Relaxed structures from a DFT study of the reaction SiH2Cl2(g) → SiH2Cl* + Cl* (dissociative adsorption; the two halves go to the two atoms of one dimer) at whichever two nearby dimer atoms give the lowest path (bare Si and bare Si) on clean Ge(001)-2×1, with its top layer of Si

They can include metastable forms and reference structures, such as a clean host or a free molecule. Learned potentials proposed many of the starting structures, and made any amorphous part.

A slab (Cl2Ge96H34Si17), relaxed in r2SCAN+rVV10 with the first 64 atoms held:
149
Lattice="16.001 0 0 0 16.001 0 0 0 27.5" pbc="T T F"
H 2 0.829 6
H 6 0.829 6
H 10.001 0.829 6
H 14.001 0.829 6
H 2 3.171 6
H 6 3.171 6
H 10.001 3.171 6
H 14.001 3.171 6
H 2 4.829 6
H 6 4.829 6
H 10.001 4.829 6
H 14.001 4.829 6
H 2 7.171 6
H 6 7.171 6
H 10.001 7.171 6
H 14.001 7.171 6
H 2 8.83 6
H 6 8.83 6
H 10.001 8.83 6
H 14.001 8.83 6
H 2 11.172 6
H 6 11.172 6
H 10.001 11.172 6
H 14.001 11.172 6
H 2 12.83 6
H 6 12.83 6
H 10.001 12.83 6
H 14.001 12.83 6
H 2 15.172 6
H 6 15.172 6
H 10.001 15.172 6
H 14.001 15.172 6
Ge 2 2 7
Ge 6 2 7
Ge 10.001 2 7
Ge 14.001 2 7
Ge 2 6 7
Ge 6 6 7
Ge 10.001 6 7
Ge 14.001 6 7
Ge 2 10.001 7
Ge 6 10.001 7
Ge 10.001 10.001 7
Ge 14.001 10.001 7
Ge 2 14.001 7
Ge 6 14.001 7
Ge 10.001 14.001 7
Ge 14.001 14.001 7
Ge 0 2 8.414
Ge 4 2 8.414
Ge 8.001 2 8.414
Ge 12.001 2 8.414
Ge 0 6 8.414
Ge 4 6 8.414
Ge 8.001 6 8.414
Ge 12.001 6 8.414
Ge 0 10.001 8.414
Ge 4 10.001 8.414
Ge 8.001 10.001 8.414
Ge 12.001 10.001 8.414
Ge 0 14.001 8.414
Ge 4 14.001 8.414
Ge 8.001 14.001 8.414
Ge 12.001 14.001 8.414
Ge 4.014 -0.001 9.825
Ge 7.925 0.001 9.82
Ge 12.015 0 9.826
Ge 15.926 0 9.821
Ge 4.073 4.001 9.823
Ge 7.988 4.001 9.827
Ge 12.078 4.001 9.822
Ge 15.984 4 9.826
Ge 4.013 8 9.825
Ge 7.926 8.001 9.818
Ge 12.015 8 9.827
Ge 15.921 8.001 9.818
Ge 4.074 12 9.822
Ge 7.989 12.001 9.825
Ge 12.08 12.001 9.821
Ge 15.987 12.001 9.827
Ge 9.958 0.001 11.121
Ge 2.036 3.997 11.124
Ge 10.044 4.004 11.123
Ge 1.954 7.993 11.114
Ge 9.958 7.999 11.119
Ge 2.039 11.995 11.125
Ge 10.045 12.001 11.121
Ge 1.961 15.998 11.122
Ge 5.968 8 11.348
Ge 5.967 0.003 11.353
Ge 13.967 0.002 11.355
Ge 6.035 4.003 11.353
Ge 14.036 4.005 11.359
Ge 13.967 7.999 11.356
Ge 6.036 12.002 11.351
Ge 14.037 11.997 11.357
Ge 2 1.995 12.495
Ge 10.002 2.002 12.493
Ge 1.992 5.997 12.49
Ge 9.999 6.003 12.5
Ge 1.993 9.99 12.487
Ge 10.008 9.999 12.491
Ge 2.001 13.997 12.495
Ge 10.003 14.002 12.495
Ge 6.001 2.003 12.832
Ge 14.003 2.003 12.834
Ge 6.001 6.004 12.829
Ge 14.015 6.005 12.841
Ge 6.008 10 12.824
Ge 14.015 9.997 12.839
Ge 6.004 14.003 12.828
Ge 14.003 14.001 12.83
Ge 0.132 1.906 14.138
Ge 8.129 1.898 14.137
Ge 3.875 2.114 14.139
Ge 11.873 2.107 14.138
Ge 3.858 5.915 14.098
Ge 11.877 5.901 14.14
Ge 8.123 6.108 14.143
Ge 8.134 9.894 14.132
Ge 3.864 10.094 14.097
Ge 11.879 10.1 14.137
Ge 3.878 13.907 14.132
Ge 11.876 13.9 14.139
Ge 0.129 14.106 14.137
Ge 8.129 14.107 14.138
Ge 0.14 6.137 14.157
Ge 0.141 9.874 14.152
Si 1.042 4.022 14.837
Si 1.03 11.993 14.839
Si 9.042 12.001 14.848
Si 2.964 0.009 14.854
Si 10.96 0.003 14.852
Si 9.039 4.003 14.853
Si 10.958 8.001 14.86
Si 3.015 8.006 14.962
Si 3.263 4.027 15.545
Si 3.257 11.992 15.528
Si 0.741 0.005 15.565
Si 8.737 0.002 15.572
Si 11.262 4.004 15.57
Si 8.731 8.003 15.579
Si 11.263 12 15.564
Si 0.722 8.008 15.661
H 5.936 9.998 16.5
Cl 4.286 7.793 17.362
Si 5.336 9.555 17.77
H 4.374 10.486 18.369
Cl 6.788 9.102 19.112

A slab (Cl2Ge96H34Si17), relaxed in r2SCAN+rVV10 with the first 64 atoms held:
149
Lattice="16.001 0 0 0 16.001 0 0 0 27.5" pbc="T T F"
H 2 0.829 6
H 6 0.829 6
H 10.001 0.829 6
H 14.001 0.829 6
H 2 3.171 6
H 6 3.171 6
H 10.001 3.171 6
H 14.001 3.171 6
H 2 4.829 6
H 6 4.829 6
H 10.001 4.829 6
H 14.001 4.829 6
H 2 7.171 6
H 6 7.171 6
H 10.001 7.171 6
H 14.001 7.171 6
H 2 8.83 6
H 6 8.83 6
H 10.001 8.83 6
H 14.001 8.83 6
H 2 11.172 6
H 6 11.172 6
H 10.001 11.172 6
H 14.001 11.172 6
H 2 12.83 6
H 6 12.83 6
H 10.001 12.83 6
H 14.001 12.83 6
H 2 15.172 6
H 6 15.172 6
H 10.001 15.172 6
H 14.001 15.172 6
Ge 2 2 7
Ge 6 2 7
Ge 10.001 2 7
Ge 14.001 2 7
Ge 2 6 7
Ge 6 6 7
Ge 10.001 6 7
Ge 14.001 6 7
Ge 2 10.001 7
Ge 6 10.001 7
Ge 10.001 10.001 7
Ge 14.001 10.001 7
Ge 2 14.001 7
Ge 6 14.001 7
Ge 10.001 14.001 7
Ge 14.001 14.001 7
Ge 0 2 8.414
Ge 4 2 8.414
Ge 8.001 2 8.414
Ge 12.001 2 8.414
Ge 0 6 8.414
Ge 4 6 8.414
Ge 8.001 6 8.414
Ge 12.001 6 8.414
Ge 0 10.001 8.414
Ge 4 10.001 8.414
Ge 8.001 10.001 8.414
Ge 12.001 10.001 8.414
Ge 0 14.001 8.414
Ge 4 14.001 8.414
Ge 8.001 14.001 8.414
Ge 12.001 14.001 8.414
Ge 4.013 -0.001 9.826
Ge 7.924 0 9.821
Ge 12.016 0 9.827
Ge 15.927 0 9.822
Ge 4.073 4.001 9.823
Ge 7.988 4.001 9.827
Ge 12.08 4.001 9.822
Ge 15.988 4 9.828
Ge 4.011 8 9.825
Ge 7.925 8 9.819
Ge 12.015 8 9.826
Ge 15.922 8 9.818
Ge 4.074 11.999 9.822
Ge 7.987 12.001 9.826
Ge 12.079 12 9.821
Ge 15.986 12.001 9.826
Ge 9.959 -0.001 11.12
Ge 2.04 4.001 11.128
Ge 10.045 4 11.12
Ge 1.953 7.996 11.115
Ge 9.958 7.999 11.118
Ge 2.039 11.997 11.124
Ge 10.044 12.003 11.12
Ge 1.96 15.997 11.125
Ge 5.967 7.999 11.348
Ge 5.965 0.001 11.354
Ge 13.968 0.001 11.355
Ge 6.035 4.001 11.354
Ge 14.039 4.004 11.358
Ge 13.966 7.999 11.354
Ge 6.035 12.001 11.352
Ge 14.037 11.998 11.357
Ge 2.002 1.996 12.498
Ge 10.002 2 12.492
Ge 1.997 6.003 12.495
Ge 10.003 6.001 12.495
Ge 1.99 9.994 12.486
Ge 10.005 10 12.489
Ge 2.002 13.996 12.499
Ge 10.002 14.001 12.496
Ge 6 2.002 12.834
Ge 14.005 2.001 12.835
Ge 6 6.003 12.828
Ge 14.014 6.004 12.838
Ge 6.001 9.999 12.826
Ge 14.01 9.996 12.836
Ge 6.001 14 12.831
Ge 14.003 14.001 12.832
Ge 0.133 1.904 14.14
Ge 8.13 1.897 14.135
Ge 3.875 2.111 14.142
Ge 11.875 2.104 14.137
Ge 3.864 5.917 14.113
Ge 11.879 5.898 14.138
Ge 8.126 6.102 14.135
Ge 0.136 9.872 14.147
Ge 8.13 9.895 14.129
Ge 3.859 10.096 14.101
Ge 11.876 10.101 14.135
Ge 3.876 13.898 14.141
Ge 11.876 13.897 14.139
Ge 0.128 14.102 14.14
Ge 8.128 14.104 14.137
Ge 0.139 6.131 14.154
Si 1.041 4.018 14.843
Si 1.029 11.988 14.842
Si 2.965 0.005 14.857
Si 10.963 0 14.854
Si 9.042 4 14.851
Si 10.961 7.998 14.858
Si 9.04 11.998 14.852
Si 3.004 8.009 14.959
Si 3.256 11.986 15.545
Si 0.743 0.002 15.564
Si 8.738 0 15.567
Si 3.262 4.023 15.551
Si 11.265 4.001 15.569
Si 8.732 7.999 15.563
Si 11.263 11.997 15.566
Si 0.713 8.006 15.654
H 5.924 10.055 16.54
Cl 4.199 7.921 17.429
Si 5.356 9.617 17.827
H 4.473 10.588 18.486
Cl 6.844 9.064 19.091

A slab (Cl2Ge96H34Si17), relaxed in r2SCAN+rVV10 with the first 64 atoms held:
149
Lattice="16.001 0 0 0 16.001 0 0 0 27.5" pbc="T T F"
H 2 0.829 6
H 6 0.829 6
H 10.001 0.829 6
H 14.001 0.829 6
H 2 3.171 6
H 6 3.171 6
H 10.001 3.171 6
H 14.001 3.171 6
H 2 4.829 6
H 6 4.829 6
H 10.001 4.829 6
H 14.001 4.829 6
H 2 7.171 6
H 6 7.171 6
H 10.001 7.171 6
H 14.001 7.171 6
H 2 8.83 6
H 6 8.83 6
H 10.001 8.83 6
H 14.001 8.83 6
H 2 11.172 6
H 6 11.172 6
H 10.001 11.172 6
H 14.001 11.172 6
H 2 12.83 6
H 6 12.83 6
H 10.001 12.83 6
H 14.001 12.83 6
H 2 15.172 6
H 6 15.172 6
H 10.001 15.172 6
H 14.001 15.172 6
Ge 2 2 7
Ge 6 2 7
Ge 10.001 2 7
Ge 14.001 2 7
Ge 2 6 7
Ge 6 6 7
Ge 10.001 6 7
Ge 14.001 6 7
Ge 2 10.001 7
Ge 6 10.001 7
Ge 10.001 10.001 7
Ge 14.001 10.001 7
Ge 2 14.001 7
Ge 6 14.001 7
Ge 10.001 14.001 7
Ge 14.001 14.001 7
Ge 0 2 8.414
Ge 4 2 8.414
Ge 8.001 2 8.414
Ge 12.001 2 8.414
Ge 0 6 8.414
Ge 4 6 8.414
Ge 8.001 6 8.414
Ge 12.001 6 8.414
Ge 0 10.001 8.414
Ge 4 10.001 8.414
Ge 8.001 10.001 8.414
Ge 12.001 10.001 8.414
Ge 0 14.001 8.414
Ge 4 14.001 8.414
Ge 8.001 14.001 8.414
Ge 12.001 14.001 8.414
Ge 4.013 0 9.826
Ge 7.925 0.001 9.822
Ge 12.015 -0.001 9.826
Ge 15.923 0.001 9.822
Ge 4.077 4.001 9.82
Ge 7.988 4.001 9.825
Ge 12.078 4.001 9.818
Ge 15.987 3.999 9.825
Ge 4.013 8 9.827
Ge 7.925 8 9.823
Ge 12.012 8 9.828
Ge 15.922 8 9.822
Ge 4.078 12.001 9.821
Ge 7.987 12.001 9.825
Ge 12.077 12.001 9.82
Ge 15.989 12.001 9.826
Ge 2.042 3.997 11.119
Ge 10.046 4 11.117
Ge 1.956 7.998 11.121
Ge 9.958 7.997 11.129
Ge 2.044 11.999 11.121
Ge 10.042 12.002 11.12
Ge 1.956 15.999 11.122
Ge 9.961 15.997 11.121
Ge 5.965 0.002 11.354
Ge 13.964 0.003 11.357
Ge 6.035 4.003 11.352
Ge 14.035 4 11.353
Ge 5.965 8 11.355
Ge 13.963 7.998 11.357
Ge 6.037 12.002 11.355
Ge 14.037 12.003 11.352
Ge 2.001 1.999 12.496
Ge 10.008 1.998 12.483
Ge 1.997 5.995 12.492
Ge 10.002 5.994 12.501
Ge 2.002 9.998 12.494
Ge 10.004 10.004 12.494
Ge 2.001 13.998 12.496
Ge 10.001 13.999 12.499
Ge 6 2.004 12.829
Ge 13.992 2.004 12.837
Ge 5.997 6.001 12.835
Ge 13.994 5.995 12.834
Ge 6.002 10 12.834
Ge 14.004 10.004 12.83
Ge 6.002 14.003 12.833
Ge 14 14.002 12.833
Ge 0.124 1.896 14.137
Ge 8.141 1.907 14.105
Ge 3.876 2.107 14.142
Ge 11.863 2.12 14.147
Ge 3.867 5.892 14.137
Ge 11.87 5.879 14.149
Ge 0.124 6.1 14.136
Ge 8.129 6.104 14.132
Ge 0.129 9.896 14.137
Ge 8.132 9.905 14.137
Ge 3.875 10.103 14.14
Ge 11.878 10.114 14.134
Ge 3.874 13.898 14.138
Ge 11.873 13.903 14.141
Ge 0.127 14.104 14.139
Ge 8.127 14.117 14.144
Si 10.958 0.011 14.846
Si 10.982 7.999 14.832
Si 2.961 0.003 14.851
Si 1.041 3.998 14.851
Si 9.023 4.005 14.889
Si 2.958 7.998 14.851
Si 1.042 12 14.853
Si 9.042 12.012 14.855
Si 8.768 8.005 15.546
Si 0.738 0.001 15.572
Si 8.734 0.023 15.567
Si 3.264 4.001 15.578
Si 11.27 4.002 15.628
Si 0.735 7.997 15.569
Si 3.265 12.001 15.571
Si 11.265 12.005 15.573
Cl 5.693 6.629 17.324
Cl 7.29 3.677 17.404
Si 7.059 5.502 18.338
H 8.364 6.18 18.318
H 6.536 5.231 19.685

A slab (Cl2Ge96H34Si17), relaxed in r2SCAN+rVV10 with the first 64 atoms held:
149
Lattice="16.001 0 0 0 16.001 0 0 0 27.5" pbc="T T F"
H 2 0.829 6
H 6 0.829 6
H 10.001 0.829 6
H 14.001 0.829 6
H 2 3.171 6
H 6 3.171 6
H 10.001 3.171 6
H 14.001 3.171 6
H 2 4.829 6
H 6 4.829 6
H 10.001 4.829 6
H 14.001 4.829 6
H 2 7.171 6
H 6 7.171 6
H 10.001 7.171 6
H 14.001 7.171 6
H 2 8.83 6
H 6 8.83 6
H 10.001 8.83 6
H 14.001 8.83 6
H 2 11.172 6
H 6 11.172 6
H 10.001 11.172 6
H 14.001 11.172 6
H 2 12.83 6
H 6 12.83 6
H 10.001 12.83 6
H 14.001 12.83 6
H 2 15.172 6
H 6 15.172 6
H 10.001 15.172 6
H 14.001 15.172 6
Ge 2 2 7
Ge 6 2 7
Ge 10.001 2 7
Ge 14.001 2 7
Ge 2 6 7
Ge 6 6 7
Ge 10.001 6 7
Ge 14.001 6 7
Ge 2 10.001 7
Ge 6 10.001 7
Ge 10.001 10.001 7
Ge 14.001 10.001 7
Ge 2 14.001 7
Ge 6 14.001 7
Ge 10.001 14.001 7
Ge 14.001 14.001 7
Ge 0 2 8.414
Ge 4 2 8.414
Ge 8.001 2 8.414
Ge 12.001 2 8.414
Ge 0 6 8.414
Ge 4 6 8.414
Ge 8.001 6 8.414
Ge 12.001 6 8.414
Ge 0 10.001 8.414
Ge 4 10.001 8.414
Ge 8.001 10.001 8.414
Ge 12.001 10.001 8.414
Ge 0 14.001 8.414
Ge 4 14.001 8.414
Ge 8.001 14.001 8.414
Ge 12.001 14.001 8.414
Ge 4.035 0 9.834
Ge 7.962 0 9.835
Ge 12.051 0 9.814
Ge 15.947 0 9.815
Ge 4.055 4 9.813
Ge 7.957 4.003 9.821
Ge 12.039 3.999 9.836
Ge 15.972 3.999 9.832
Ge 4.031 8 9.833
Ge 7.948 8.001 9.826
Ge 12.044 8.001 9.808
Ge 15.949 8 9.811
Ge 4.055 12.001 9.813
Ge 7.957 11.998 9.821
Ge 12.039 12.001 9.835
Ge 15.971 12.003 9.832
Ge 1.975 0 11.122
Ge 10.024 0.001 11.123
Ge 2.028 4.001 11.123
Ge 9.989 4.005 11.14
Ge 1.971 8 11.122
Ge 10.009 8.001 11.102
Ge 2.028 12.001 11.123
Ge 9.989 11.996 11.139
Ge 13.997 0 11.345
Ge 6.002 4.005 11.341
Ge 13.995 8.001 11.329
Ge 6.002 11.997 11.34
Ge 5.998 0 11.368
Ge 14.007 3.993 11.359
Ge 5.989 8.001 11.365
Ge 14.007 12.009 11.359
Ge 1.999 2 12.494
Ge 10.002 1.995 12.505
Ge 1.999 6.001 12.497
Ge 9.968 6.018 12.483
Ge 1.998 10.001 12.495
Ge 9.969 9.984 12.484
Ge 1.998 14.002 12.496
Ge 10.002 14.006 12.502
Ge 5.992 2.014 12.83
Ge 14.001 1.989 12.839
Ge 5.994 5.99 12.832
Ge 14.018 6.009 12.811
Ge 5.994 10.011 12.832
Ge 14.019 9.993 12.812
Ge 5.993 13.987 12.829
Ge 13.999 14.012 12.838
Ge 0.13 1.893 14.14
Ge 3.869 2.11 14.14
Ge 8.117 2.1 14.138
Ge 3.87 5.9 14.137
Ge 8.134 5.946 14.104
Ge 11.875 6.032 14.082
Ge 0.129 6.111 14.144
Ge 0.131 9.89 14.143
Ge 11.876 9.969 14.083
Ge 3.869 10.102 14.136
Ge 8.134 10.056 14.104
Ge 3.87 13.891 14.14
Ge 8.119 13.9 14.137
Ge 0.128 14.108 14.14
Ge 11.874 1.878 14.153
Ge 11.871 14.121 14.151
Si 10.922 3.968 14.84
Si 10.92 12.031 14.84
Si 2.966 0 14.853
Si 9.03 0 14.864
Si 1.035 4.002 14.854
Si 2.959 8.001 14.858
Si 1.035 11.999 14.854
Si 8.719 8.001 15.252
Si 11.118 8.001 15.275
Si 8.713 4.027 15.517
Si 8.71 11.974 15.52
Si 0.745 0 15.574
Si 11.253 -0.001 15.592
Si 3.258 4.008 15.573
Si 0.733 8 15.592
Si 3.258 11.995 15.572
Cl 5.822 8.021 17.216
Cl 11.804 8.001 17.241
Si 7.891 8.003 17.431
H 8.245 6.783 18.192
H 8.265 9.214 18.197

A slab (Cl2Ge96H34Si17), relaxed in r2SCAN+rVV10 with the first 64 atoms held:
149
Lattice="16.001 0 0 0 16.001 0 0 0 27.5" pbc="T T F"
H 2 0.829 6
H 6 0.829 6
H 10.001 0.829 6
H 14.001 0.829 6
H 2 3.171 6
H 6 3.171 6
H 10.001 3.171 6
H 14.001 3.171 6
H 2 4.829 6
H 6 4.829 6
H 10.001 4.829 6
H 14.001 4.829 6
H 2 7.171 6
H 6 7.171 6
H 10.001 7.171 6
H 14.001 7.171 6
H 2 8.83 6
H 6 8.83 6
H 10.001 8.83 6
H 14.001 8.83 6
H 2 11.172 6
H 6 11.172 6
H 10.001 11.172 6
H 14.001 11.172 6
H 2 12.83 6
H 6 12.83 6
H 10.001 12.83 6
H 14.001 12.83 6
H 2 15.172 6
H 6 15.172 6
H 10.001 15.172 6
H 14.001 15.172 6
Ge 2 2 7
Ge 6 2 7
Ge 10.001 2 7
Ge 14.001 2 7
Ge 2 6 7
Ge 6 6 7
Ge 10.001 6 7
Ge 14.001 6 7
Ge 2 10.001 7
Ge 6 10.001 7
Ge 10.001 10.001 7
Ge 14.001 10.001 7
Ge 2 14.001 7
Ge 6 14.001 7
Ge 10.001 14.001 7
Ge 14.001 14.001 7
Ge 0 2 8.414
Ge 4 2 8.414
Ge 8.001 2 8.414
Ge 12.001 2 8.414
Ge 0 6 8.414
Ge 4 6 8.414
Ge 8.001 6 8.414
Ge 12.001 6 8.414
Ge 0 10.001 8.414
Ge 4 10.001 8.414
Ge 8.001 10.001 8.414
Ge 12.001 10.001 8.414
Ge 0 14.001 8.414
Ge 4 14.001 8.414
Ge 8.001 14.001 8.414
Ge 12.001 14.001 8.414
Ge 4.013 0 9.829
Ge 7.925 0 9.821
Ge 12.014 0 9.828
Ge 15.924 0 9.82
Ge 4.068 3.997 9.816
Ge 7.987 3.999 9.825
Ge 12.068 4.002 9.829
Ge 15.982 4 9.826
Ge 4.009 8 9.825
Ge 7.934 8.001 9.816
Ge 12.029 8 9.82
Ge 15.931 8.001 9.822
Ge 4.068 12.004 9.816
Ge 7.987 12.003 9.825
Ge 12.068 11.998 9.829
Ge 15.982 12.002 9.827
Ge 1.956 -0.001 11.123
Ge 9.958 -0.001 11.124
Ge 2.037 4 11.12
Ge 10.032 4.005 11.138
Ge 1.959 7.999 11.131
Ge 9.975 8 11.105
Ge 2.037 12.001 11.12
Ge 10.032 11.996 11.139
Ge 6.029 3.986 11.338
Ge 5.97 8 11.339
Ge 6.029 12.014 11.338
Ge 5.968 0 11.356
Ge 13.967 0 11.356
Ge 14.033 4.006 11.36
Ge 13.977 8 11.357
Ge 14.033 11.995 11.36
Ge 2.001 2.001 12.492
Ge 9.997 1.996 12.503
Ge 2.005 5.994 12.501
Ge 10.036 6.016 12.485
Ge 2.005 10.005 12.499
Ge 10.037 9.984 12.484
Ge 2.001 13.999 12.495
Ge 9.998 14.004 12.506
Ge 6 1.999 12.836
Ge 14.007 2.001 12.834
Ge 5.985 5.988 12.796
Ge 14.002 6.004 12.842
Ge 5.984 10.013 12.797
Ge 14.003 9.997 12.843
Ge 6 14.002 12.835
Ge 14.007 14 12.833
Ge 0.133 1.898 14.142
Ge 3.871 2.103 14.137
Ge 11.879 2.098 14.14
Ge 3.884 5.879 14.134
Ge 8.119 6.02 14.069
Ge 11.86 5.951 14.122
Ge 0.133 6.103 14.145
Ge 0.134 9.899 14.144
Ge 8.119 9.982 14.068
Ge 3.883 10.122 14.133
Ge 11.86 10.05 14.121
Ge 3.873 13.898 14.14
Ge 11.881 13.904 14.142
Ge 0.131 14.104 14.144
Ge 8.126 1.881 14.151
Ge 8.124 14.12 14.153
Si 9.079 3.967 14.843
Si 3 8.001 14.822
Si 9.078 12.034 14.843
Si 2.96 0 14.853
Si 10.958 0 14.862
Si 1.048 3.999 14.86
Si 1.048 12.003 14.861
Si 8.85 8.001 15.247
Si 11.246 8.001 15.269
Si 11.289 4.023 15.528
Si 0.798 8.001 15.536
Si 11.288 11.977 15.528
Si 0.738 0.001 15.576
Si 8.736 0.001 15.594
Si 3.275 3.994 15.583
Si 3.276 12.006 15.583
Cl 8.131 8 17.203
Si 11.83 8.002 17.528
Cl 13.9 8.001 17.605
H 11.348 6.787 18.225
H 11.349 9.216 18.225

A slab (Cl2Ge96H34Si17), relaxed in r2SCAN+rVV10 with the first 64 atoms held:
149
Lattice="16.001 0 0 0 16.001 0 0 0 27.5" pbc="T T F"
H 2 0.829 6
H 6 0.829 6
H 10.001 0.829 6
H 14.001 0.829 6
H 2 3.171 6
H 6 3.171 6
H 10.001 3.171 6
H 14.001 3.171 6
H 2 4.829 6
H 6 4.829 6
H 10.001 4.829 6
H 14.001 4.829 6
H 2 7.171 6
H 6 7.171 6
H 10.001 7.171 6
H 14.001 7.171 6
H 2 8.83 6
H 6 8.83 6
H 10.001 8.83 6
H 14.001 8.83 6
H 2 11.172 6
H 6 11.172 6
H 10.001 11.172 6
H 14.001 11.172 6
H 2 12.83 6
H 6 12.83 6
H 10.001 12.83 6
H 14.001 12.83 6
H 2 15.172 6
H 6 15.172 6
H 10.001 15.172 6
H 14.001 15.172 6
Ge 2 2 7
Ge 6 2 7
Ge 10.001 2 7
Ge 14.001 2 7
Ge 2 6 7
Ge 6 6 7
Ge 10.001 6 7
Ge 14.001 6 7
Ge 2 10.001 7
Ge 6 10.001 7
Ge 10.001 10.001 7
Ge 14.001 10.001 7
Ge 2 14.001 7
Ge 6 14.001 7
Ge 10.001 14.001 7
Ge 14.001 14.001 7
Ge 0 2 8.414
Ge 4 2 8.414
Ge 8.001 2 8.414
Ge 12.001 2 8.414
Ge 0 6 8.414
Ge 4 6 8.414
Ge 8.001 6 8.414
Ge 12.001 6 8.414
Ge 0 10.001 8.414
Ge 4 10.001 8.414
Ge 8.001 10.001 8.414
Ge 12.001 10.001 8.414
Ge 0 14.001 8.414
Ge 4 14.001 8.414
Ge 8.001 14.001 8.414
Ge 12.001 14.001 8.414
Ge 4.027 0.001 9.831
Ge 7.941 0.002 9.83
Ge 4.069 4 9.82
Ge 7.97 3.999 9.825
Ge 12.047 4.003 9.831
Ge 15.985 4 9.827
Ge 4.02 7.999 9.829
Ge 7.937 7.999 9.818
Ge 12.035 8.003 9.811
Ge 15.937 8.002 9.815
Ge 4.068 12.002 9.816
Ge 7.983 12.002 9.827
Ge 12.063 11.998 9.828
Ge 15.981 12.001 9.829
Ge 12.019 15.997 9.823
Ge 15.935 15.999 9.817
Ge 1.966 0.001 11.118
Ge 9.981 0.001 11.137
Ge 2.037 4.003 11.127
Ge 10.006 4.007 11.143
Ge 1.964 7.999 11.123
Ge 9.987 8.006 11.094
Ge 2.038 12.001 11.121
Ge 10.028 11.995 11.14
Ge 14.021 4.004 11.342
Ge 13.983 8.012 11.34
Ge 6.024 12.007 11.343
Ge 13.974 15.989 11.342
Ge 5.981 0.013 11.368
Ge 6.019 3.995 11.357
Ge 5.978 7.989 11.353
Ge 14.027 11.996 11.358
Ge 1.998 1.998 12.494
Ge 9.942 2.002 12.514
Ge 1.993 6.003 12.505
Ge 9.962 6.028 12.473
Ge 2 10.001 12.494
Ge 10.025 9.981 12.477
Ge 1.999 14.003 12.493
Ge 9.999 13.997 12.514
Ge 14.021 1.994 12.805
Ge 6.002 5.992 12.838
Ge 14.019 6.007 12.805
Ge 5.984 10.004 12.806
Ge 13.997 9.998 12.838
Ge 5.994 14.001 12.831
Ge 14.002 13.999 12.835
Ge 6.017 2.009 12.862
Ge 11.873 6.053 14.05
Ge 0.129 1.892 14.138
Ge 11.905 1.989 14.125
Ge 3.87 2.106 14.137
Ge 3.872 5.895 14.142
Ge 8.146 5.947 14.119
Ge 0.127 9.896 14.137
Ge 8.121 9.965 14.077
Ge 11.846 10.049 14.107
Ge 3.871 10.105 14.139
Ge 3.869 13.899 14.14
Ge 0.129 14.105 14.139
Ge 8.146 2.007 14.186
Ge 0.119 6.112 14.151
Ge 11.88 13.878 14.159
Ge 8.113 14.108 14.151
Si 10.869 4.025 14.828
Si 9.073 12.023 14.844
Si 10.892 15.949 14.85
Si 2.956 0.003 14.854
Si 1.026 4.004 14.855
Si 2.96 7.999 14.855
Si 1.041 11.999 14.851
Si 8.815 7.978 15.276
Si 11.228 8.022 15.283
Si 8.688 0.029 15.539
Si 8.677 4.006 15.51
Si 11.284 11.956 15.542
Si 3.249 3.999 15.568
Si 0.735 8.007 15.581
Si 3.264 12.002 15.572
Si 0.731 15.999 15.578
Cl 8.103 8.026 17.228
Cl 13.368 6.134 17.431
Si 12.233 7.871 17.4
H 13.172 9 17.605
H 11.274 7.796 18.525
